Relaxed structures from a DFT study of the gas-phase ligand exchange ZrF4 + Zn(C2H5)2 → Zr(C2H5)F3 + Zn(C2H5)F

They can include metastable forms and fragments. Learned potentials proposed many of the starting structures.

The reactants' complex (4 C, 4 F, 10 H, 1 Zn and 1 Zr atoms, singlet), relaxed in ωB97X-D3(BJ):
20
pbc="F F F"
Zr -1.228 0.789 -1.859
F -1.354 1.782 -0.211
F -1.205 2.243 -3.075
F -2.746 -0.154 -2.541
F 0.556 0.122 -2.161
Zn 0.333 -0.248 0.537
C -1.248 -1.271 -0.129
H -1.171 -1.685 -1.153
H -2.228 -0.759 -0.06
C -1.318 -2.483 0.828
H -0.399 -3.09 0.786
H -1.453 -2.168 1.876
H -2.159 -3.151 0.58
C 1.889 0.623 1.306
H 2.741 -0.079 1.295
H 1.693 0.843 2.37
C 2.253 1.914 0.553
H 2.483 1.717 -0.507
H 3.137 2.41 0.99
H 1.428 2.645 0.576
